Relaxed structures: P4/nmm BiOCl(001) on P4/nmm BiOI(001)

5 cells of BiOCl(001) on 5 of BiOI(001), with [1-20] along [120]; the film is strained by +2.6% and +2.6% in the plane and −3.4% along its normal. The learned potential PET-MAD placed the film on the substrate, for up to three pairs of terminations. DFT then relaxed up to 6 Å on each side of the interface, with the rest of the substrate held and the rest of the film rigid, and the same atoms of each slab alone.

The interface (50 Bi, 30 Cl, 20 I and 50 O atoms), relaxed in r2SCAN+rVV10:
150
Lattice="3.9947 7.9895 0 -7.9895 3.9947 0 0 0 51.2" pbc="T T F"
I -5.993 3.998 6.622
I -1.998 3.998 6.622
I 1.996 3.998 6.622
I -1.998 7.993 6.622
I 1.996 7.993 6.622
Bi -0.003 1.995 8.48
Bi -3.998 5.989 8.48
Bi -0.003 5.989 8.48
Bi -3.998 9.984 8.48
Bi -0.003 9.984 8.48
O 0 0 9.698
O -1.998 1.996 9.697
O -3.995 3.994 9.698
O 0 3.994 9.698
O -5.992 5.99 9.697
O -1.998 5.99 9.697
O 1.997 5.991 9.697
O -3.995 7.989 9.698
O 0 7.989 9.698
O -1.997 9.985 9.697
Bi -5.992 3.995 10.918
Bi -1.997 3.995 10.918
Bi 1.997 3.995 10.918
Bi -1.997 7.99 10.918
Bi 1.997 7.99 10.918
I -3.995 1.997 12.76
I 0 1.997 12.76
I -3.995 5.992 12.76
I 0 5.992 12.76
I -3.995 9.987 12.76
I -5.992 3.995 15.862
I -1.997 3.995 15.862
I 1.997 3.995 15.862
I -1.997 7.99 15.862
I 1.997 7.99 15.862
Bi -3.995 1.997 17.705
Bi 0 1.997 17.705
Bi -3.995 5.992 17.705
Bi 0 5.992 17.705
Bi -3.995 9.987 17.705
O -1.995 1.99 18.928
O -3.989 3.991 18.918
O 0 3.996 18.918
O -5.996 5.989 18.918
O -1.993 5.998 18.919
O 1.995 5.998 18.928
O -3.998 7.994 18.92
O 0.007 7.992 18.93
O 3.988 7.986 18.928
O -1.997 9.985 18.917
Bi -5.992 3.995 20.138
Bi -1.997 3.994 20.138
Bi 1.998 3.996 20.137
Bi -1.996 7.99 20.137
Bi 1.998 7.99 20.135
I -4.001 5.991 21.901
I -3.981 2.033 21.999
I 0.031 1.985 21.994
I -0.031 5.998 22.012
I -3.997 9.957 22.006
Cl -1.5 2.89 25.324
Cl -7.026 3.68 25.314
Cl 1.754 5.227 25.321
Cl -0.692 8.414 25.328
Cl -3.849 6.059 25.407
Bi -4.262 3.266 26.642
Bi -1.068 5.664 26.638
Bi -6.662 6.462 26.641
Bi 2.128 8.057 26.643
Bi -3.464 8.859 26.64
O -0.273 1.264 27.844
O -3.064 1.656 27.846
O 0.539 6.856 27.848
O -4.66 10.458 27.845
O 0.134 4.058 27.853
O -2.666 4.455 27.859
O -5.466 4.861 27.856
O -2.26 7.257 27.859
O -5.061 7.661 27.855
O -1.865 10.053 27.855
Bi -1.468 2.865 29.06
Bi -7.058 3.665 29.06
Bi 1.73 5.26 29.06
Bi -3.864 6.061 29.06
Bi -0.669 8.456 29.061
Cl -4.261 3.259 30.356
Cl -1.065 5.656 30.356
Cl -6.658 6.455 30.356
Cl 2.131 8.053 30.356
Cl -3.462 8.852 30.356
Cl -1.465 2.862 32.441
Cl -7.057 3.661 32.441
Cl 1.731 5.259 32.441
Cl -3.861 6.058 32.441
Cl -0.666 8.455 32.441
Bi -4.264 3.26 33.732
Bi -1.068 5.657 33.732
Bi -6.661 6.456 33.732
Bi 2.127 8.054 33.732
Bi -3.465 8.853 33.732
O -0.269 1.262 34.949
O -3.065 1.661 34.95
O 0.131 4.058 34.95
O -2.666 4.458 34.949
O -5.462 4.857 34.95
O 0.53 6.855 34.949
O -2.266 7.254 34.95
O -5.063 7.654 34.949
O -1.867 10.051 34.949
O -4.663 10.45 34.95
Bi -1.462 2.862 36.166
Bi -7.055 3.661 36.166
Bi 1.733 5.259 36.166
Bi -3.859 6.058 36.166
Bi -0.664 8.455 36.166
Cl -4.261 3.259 37.456
Cl -1.065 5.656 37.456
Cl -6.658 6.455 37.456
Cl 2.131 8.053 37.456
Cl -3.462 8.852 37.456
Cl -1.465 2.862 39.541
Cl -7.057 3.661 39.541
Cl 1.731 5.259 39.541
Cl -3.861 6.058 39.541
Cl -0.666 8.455 39.541
Bi -4.272 3.266 40.843
Bi -1.076 5.663 40.843
Bi -6.669 6.462 40.843
Bi 2.119 8.06 40.843
Bi -3.473 8.859 40.843
O -0.273 1.266 42.049
O -3.068 1.665 42.049
O 0.128 4.062 42.049
O -2.67 4.462 42.049
O -5.465 4.861 42.049
O 0.526 6.859 42.049
O -2.269 7.258 42.049
O -5.066 7.657 42.049
O -1.871 10.054 42.049
O -4.666 10.454 42.049
Bi -1.473 2.862 43.26
Bi -7.066 3.661 43.26
Bi 1.722 5.259 43.26
Bi -3.87 6.058 43.26
Bi -0.674 8.455 43.26
Cl -4.263 3.266 44.592
Cl -1.068 5.663 44.592
Cl -6.66 6.462 44.592
Cl 2.128 8.059 44.592
Cl -3.465 8.858 44.592

The strained slab of P4/nmm BiOCl(001) alone (30 Bi, 30 Cl and 30 O atoms), relaxed in r2SCAN+rVV10:
90
Lattice="3.9947 7.9895 0 -7.9895 3.9947 0 0 0 33.6" pbc="T T F"
Cl -1.461 2.858 7.159
Cl -7.055 3.657 7.159
Cl 1.732 5.256 7.155
Cl -3.859 6.051 7.16
Cl -0.665 8.454 7.158
Bi -4.26 3.262 8.492
Bi -1.066 5.66 8.489
Bi -6.658 6.458 8.489
Bi 2.13 8.058 8.49
Bi -3.463 8.857 8.489
O -0.267 1.262 9.7
O -3.063 1.66 9.704
O 0.133 4.059 9.702
O -2.664 4.458 9.703
O -5.46 4.858 9.7
O 0.532 6.854 9.699
O -2.266 7.254 9.701
O -5.06 7.653 9.698
O -1.864 10.049 9.703
O -4.663 10.451 9.701
Bi -1.468 2.865 10.909
Bi -7.061 3.665 10.907
Bi 1.727 5.263 10.909
Bi -3.866 6.061 10.908
Bi -0.669 8.456 10.909
Cl -4.256 3.257 12.209
Cl -1.06 5.654 12.209
Cl -6.653 6.453 12.209
Cl 2.135 8.05 12.209
Cl -3.457 8.85 12.209
Cl -1.46 2.859 14.294
Cl -7.052 3.658 14.294
Cl 1.736 5.256 14.294
Cl -3.856 6.055 14.294
Cl -0.661 8.452 14.294
Bi -4.259 3.257 15.585
Bi -1.064 5.654 15.585
Bi -6.656 6.453 15.585
Bi 2.132 8.051 15.585
Bi -3.46 8.85 15.585
O -0.264 1.26 16.802
O -3.06 1.658 16.803
O 0.136 4.055 16.803
O -2.661 4.455 16.802
O -5.457 4.854 16.803
O 0.535 6.852 16.802
O -2.261 7.251 16.803
O -5.058 7.651 16.802
O -1.862 10.048 16.802
O -4.658 10.447 16.803
Bi -1.458 2.859 18.019
Bi -7.05 3.658 18.019
Bi 1.738 5.256 18.019
Bi -3.854 6.055 18.019
Bi -0.659 8.452 18.019
Cl -4.256 3.257 19.309
Cl -1.06 5.654 19.309
Cl -6.653 6.453 19.309
Cl 2.135 8.05 19.309
Cl -3.457 8.85 19.309
Cl -1.46 2.859 21.394
Cl -7.052 3.658 21.394
Cl 1.736 5.256 21.394
Cl -3.856 6.055 21.394
Cl -0.661 8.452 21.394
Bi -4.267 3.264 22.696
Bi -1.071 5.66 22.696
Bi -6.664 6.459 22.696
Bi 2.124 8.057 22.696
Bi -3.468 8.856 22.696
O -0.268 1.263 23.902
O -3.063 1.663 23.902
O 0.133 4.06 23.902
O -2.665 4.459 23.902
O -5.46 4.859 23.902
O 0.531 6.856 23.902
O -2.264 7.256 23.902
O -5.061 7.655 23.902
O -1.865 10.052 23.902
O -4.661 10.451 23.902
Bi -1.468 2.859 25.113
Bi -7.061 3.658 25.113
Bi 1.727 5.256 25.113
Bi -3.865 6.055 25.113
Bi -0.669 8.452 25.113
Cl -4.258 3.263 26.445
Cl -1.063 5.66 26.445
Cl -6.655 6.459 26.445
Cl 2.133 8.057 26.445
Cl -3.46 8.856 26.445
